Relaxed structures from a DFT study of one Ag atom on free-standing monolayer 1H-WS2 with one S vacancy in the upper face

They can include metastable forms and reference structures, such as a clean host or a free molecule. Learned potentials proposed many of the starting structures, and made any amorphous part.

A slab (AgS53W27, net moment 1 μB), relaxed in r2SCAN+rVV10:
81
Lattice="14.2655 8.2362 0 -14.2655 8.2362 0 0 0 17" pbc="T T F"
S -0.005 0.012 6.661
S -4.757 2.768 6.721
S -1.6 2.779 6.672
S 1.593 2.765 6.682
S 4.752 2.766 6.727
S -9.508 5.513 6.713
S -6.344 5.514 6.725
S -3.179 5.516 6.716
S -0.001 5.524 6.704
S 3.175 5.509 6.721
S 6.342 5.511 6.728
S 9.51 5.515 6.716
S -11.112 8.271 6.695
S -7.939 8.263 6.726
S -4.767 8.26 6.726
S -1.593 8.259 6.713
S 1.591 8.257 6.713
S 4.764 8.254 6.726
S 7.934 8.261 6.724
S 11.105 8.27 6.69
S -6.347 11.003 6.727
S -3.178 10.998 6.712
S -0.001 10.993 6.702
S 3.179 10.993 6.71
S 6.345 11 6.723
S -1.6 13.727 6.661
S 1.604 13.72 6.655
W -1.54 0.974 8.216
W 1.528 0.951 8.229
W -0.004 3.676 8.25
W 0.014 14.633 8.175
W -6.339 3.684 8.287
W -3.164 3.682 8.275
W 3.159 3.676 8.282
W 6.336 3.682 8.292
W -11.121 6.429 8.251
W -7.934 6.43 8.285
W -4.759 6.428 8.287
W -1.589 6.429 8.274
W 1.585 6.427 8.276
W 4.756 6.425 8.29
W 7.933 6.43 8.286
W 11.123 6.435 8.253
W -9.533 9.174 8.285
W -6.351 9.174 8.292
W -3.174 9.175 8.282
W 0 9.17 8.272
W 3.173 9.171 8.282
W 6.349 9.172 8.29
W 9.528 9.176 8.279
W -4.753 11.92 8.281
W -1.583 11.919 8.259
W 1.586 11.916 8.258
W 4.753 11.917 8.278
S 1.539 2.742 9.827
S -4.745 2.767 9.844
S -1.55 2.751 9.827
S -9.535 5.521 9.83
S -3.166 5.51 9.843
S -0.002 5.503 9.827
S 3.161 5.506 9.846
S 9.537 5.525 9.832
S -11.175 8.254 9.814
S -4.759 8.261 9.85
S -1.584 8.258 9.839
S 1.583 8.257 9.84
S 4.757 8.258 9.85
S 7.946 8.26 9.849
S 11.174 8.266 9.809
S -3.161 11.013 9.839
S 0.001 11.007 9.826
S 3.163 11.009 9.838
S 6.338 11.007 9.848
S -1.546 13.784 9.803
S 1.558 13.777 9.808
S 4.742 2.764 9.85
S -6.347 5.515 9.85
S 6.345 5.514 9.853
S -7.947 8.257 9.851
S -6.339 11.008 9.852
Ag -0.013 16.463 10.345

A slab (AgS53W27, net moment 1 μB), relaxed in r2SCAN+rVV10:
81
Lattice="14.2655 8.2362 0 -14.2655 8.2362 0 0 0 17" pbc="T T F"
Ag 12.642 7.301 5.955
S -1.607 2.769 7.837
S 14.246 8.225 7.781
S 1.595 13.697 7.835
S 1.594 2.729 7.865
S 4.754 2.745 7.916
S -4.766 2.759 7.9
S -9.499 5.486 7.891
S -6.342 5.497 7.914
S -3.179 5.499 7.907
S 0.001 5.504 7.891
S 3.172 5.482 7.914
S 6.337 5.487 7.923
S 9.511 5.492 7.904
S -7.933 8.243 7.914
S -4.763 8.239 7.923
S -1.59 8.238 7.911
S 1.59 8.232 7.913
S 4.755 8.228 7.922
S 7.916 8.234 7.907
S 11.094 8.248 7.861
S -11.106 8.253 7.866
S -6.346 10.981 7.923
S -3.177 10.974 7.907
S 0.006 10.965 7.898
S 3.174 10.97 7.905
S 6.339 10.977 7.912
S -1.579 13.719 7.859
W 1.5 0.87 9.385
W -1.522 0.953 9.357
W -0.01 3.642 9.419
W 11.125 6.423 9.437
W 9.515 9.163 9.447
W -1.573 11.895 9.446
W 3.148 14.643 9.419
W 0.06 14.674 9.354
W 3.155 3.64 9.466
W -6.342 3.664 9.472
W -3.163 3.655 9.453
W 6.335 3.658 9.485
W -7.934 6.409 9.471
W -4.757 6.406 9.48
W -1.586 6.402 9.466
W 1.584 6.397 9.47
W 4.751 6.398 9.485
W 7.934 6.409 9.474
W -9.536 9.149 9.466
W 0.002 9.148 9.471
W 6.343 9.149 9.479
W -6.35 9.152 9.486
W -3.171 9.155 9.479
W 3.169 9.15 9.479
W -4.749 11.903 9.473
W 1.584 11.905 9.451
W 4.751 11.898 9.466
S -4.744 2.74 11.023
S -1.539 2.692 10.995
S 1.521 2.659 10.985
S 4.732 2.733 11.038
S -6.349 5.492 11.038
S -3.162 5.475 11.032
S -0.002 5.458 11.012
S 3.154 5.467 11.038
S 6.347 5.492 11.045
S 9.548 5.513 11.02
S -11.204 8.226 10.984
S -7.955 8.235 11.039
S -4.757 8.238 11.045
S -1.582 8.232 11.035
S 1.582 8.229 11.037
S 4.755 8.234 11.045
S 7.952 8.243 11.033
S 11.196 8.266 10.964
S -6.337 10.987 11.045
S -3.151 11.001 11.032
S 0.001 10.994 11.022
S 3.16 10.997 11.031
S 6.337 10.987 11.036
S 4.724 13.742 11.012
S -1.509 13.798 10.963
S 1.56 13.793 10.992

A slab (AgS53W27, net moment 1 μB), relaxed in r2SCAN+rVV10:
81
Lattice="14.2655 8.2362 0 -14.2655 8.2362 0 0 0 17" pbc="T T F"
Ag 12.634 9.168 5.945
S -1.601 2.764 7.846
S 11.059 8.221 7.845
S 0.002 16.46 7.769
S 1.602 2.712 7.87
S -6.34 5.485 7.92
S -3.175 5.492 7.914
S 0.008 5.482 7.91
S 3.172 5.474 7.923
S 6.337 5.475 7.928
S -11.089 8.241 7.858
S -7.925 8.231 7.921
S -4.755 8.23 7.933
S -1.584 8.227 7.929
S 1.586 8.224 7.93
S 4.748 8.22 7.933
S 7.91 8.22 7.913
S -9.505 10.972 7.92
S -6.34 10.967 7.929
S -3.165 10.969 7.923
S 0 10.963 7.921
S 3.163 10.966 7.921
S 6.333 10.965 7.92
S 9.495 10.977 7.9
S -4.756 13.704 7.909
S -1.557 13.711 7.872
S 1.571 13.702 7.86
S 4.763 13.71 7.899
W 0.005 3.609 9.432
W -12.727 9.068 9.378
W 12.701 9.122 9.355
W -3.137 14.645 9.431
W 3.15 14.641 9.428
W 0.036 14.71 9.381
W -3.173 3.639 9.454
W 3.162 3.63 9.47
W -7.933 6.397 9.476
W -4.754 6.393 9.487
W -1.582 6.384 9.479
W 1.586 6.385 9.485
W 4.752 6.387 9.494
W 7.933 6.395 9.478
W -9.53 9.136 9.471
W -6.345 9.14 9.494
W -3.166 9.144 9.494
W 0.001 9.14 9.492
W 3.166 9.143 9.494
W 6.34 9.138 9.487
W 9.516 9.144 9.454
W -7.926 11.882 9.49
W -4.748 11.887 9.484
W -1.573 11.9 9.471
W 1.577 11.903 9.472
W 4.748 11.889 9.477
W 7.923 11.885 9.476
S 1.54 2.631 10.985
S -1.553 2.652 10.978
S 0.001 5.43 11.023
S -6.348 5.478 11.043
S -3.162 5.455 11.037
S 3.159 5.452 11.049
S -11.187 8.21 10.998
S -7.95 8.222 11.045
S 7.948 8.227 11.037
S 11.178 8.234 10.979
S -9.527 10.958 11.043
S -3.154 10.991 11.049
S 0 10.989 11.044
S 3.158 10.991 11.045
S 6.336 10.975 11.043
S 9.521 10.962 11.028
S -4.715 13.737 11.022
S 4.724 13.732 11.021
S -1.522 13.805 10.986
S 1.55 13.802 10.998
S 6.35 5.479 11.05
S -4.755 8.224 11.055
S -1.581 8.214 11.051
S 1.583 8.217 11.055
S 4.755 8.223 11.055
S -6.336 10.974 11.054

A slab (S53W27), relaxed in r2SCAN+rVV10:
80
Lattice="14.2655 8.2362 0 -14.2655 8.2362 0 0 0 17" pbc="T T F"
S -0.001 0 6.855
S -4.759 2.747 7.008
S -1.597 2.728 6.957
S 1.597 2.728 6.958
S 4.757 2.747 7.009
S -9.509 5.49 6.998
S -6.34 5.492 7.017
S -3.173 5.486 7.012
S -0.001 5.493 6.998
S 3.172 5.486 7.012
S 6.339 5.492 7.017
S 9.507 5.489 6.997
S -7.929 8.24 7.012
S -4.756 8.236 7.024
S -1.587 8.236 7.017
S 1.586 8.236 7.017
S 4.754 8.236 7.023
S 7.927 8.24 7.011
S -11.105 8.256 6.958
S 11.104 8.255 6.957
S -6.341 10.98 7.017
S -3.166 10.982 7.011
S -0.001 10.978 7.007
S 3.165 10.982 7.012
S 6.339 10.98 7.017
S -1.565 13.725 6.956
S 1.563 13.726 6.957
W -1.515 0.874 8.47
W 1.513 0.874 8.471
W -0.001 3.626 8.525
W -11.126 6.423 8.525
W 11.125 6.423 8.524
W -0.001 14.724 8.47
W -3.161 3.641 8.562
W 3.159 3.641 8.562
W -6.34 3.66 8.578
W 6.338 3.66 8.578
W -7.935 6.409 8.572
W -4.753 6.401 8.582
W -1.584 6.396 8.572
W 1.583 6.396 8.572
W 4.752 6.401 8.582
W 7.934 6.409 8.571
W -9.533 9.152 8.562
W -6.346 9.151 8.582
W -3.168 9.156 8.582
W -0.001 9.153 8.577
W 3.166 9.156 8.582
W 6.345 9.152 8.582
W 9.531 9.152 8.561
W -4.748 11.903 8.571
W -1.574 11.915 8.561
W 1.572 11.915 8.561
W 4.747 11.903 8.571
S -4.741 2.736 10.132
S -1.536 2.659 10.081
S 1.534 2.659 10.082
S 4.74 2.737 10.133
S -0.001 5.449 10.116
S -9.548 5.511 10.116
S -6.349 5.491 10.14
S -3.159 5.468 10.135
S 3.158 5.468 10.136
S 6.347 5.492 10.14
S 9.546 5.512 10.115
S -11.196 8.236 10.082
S -7.951 8.237 10.136
S -4.756 8.236 10.145
S -1.583 8.229 10.14
S 1.581 8.229 10.14
S 4.754 8.236 10.145
S 7.95 8.238 10.135
S 11.194 8.236 10.08
S -6.336 10.988 10.14
S -3.157 11.003 10.135
S -0.001 10.999 10.132
S 3.155 11.003 10.135
S 6.335 10.988 10.139
S -1.536 13.813 10.08
S 1.534 13.813 10.08
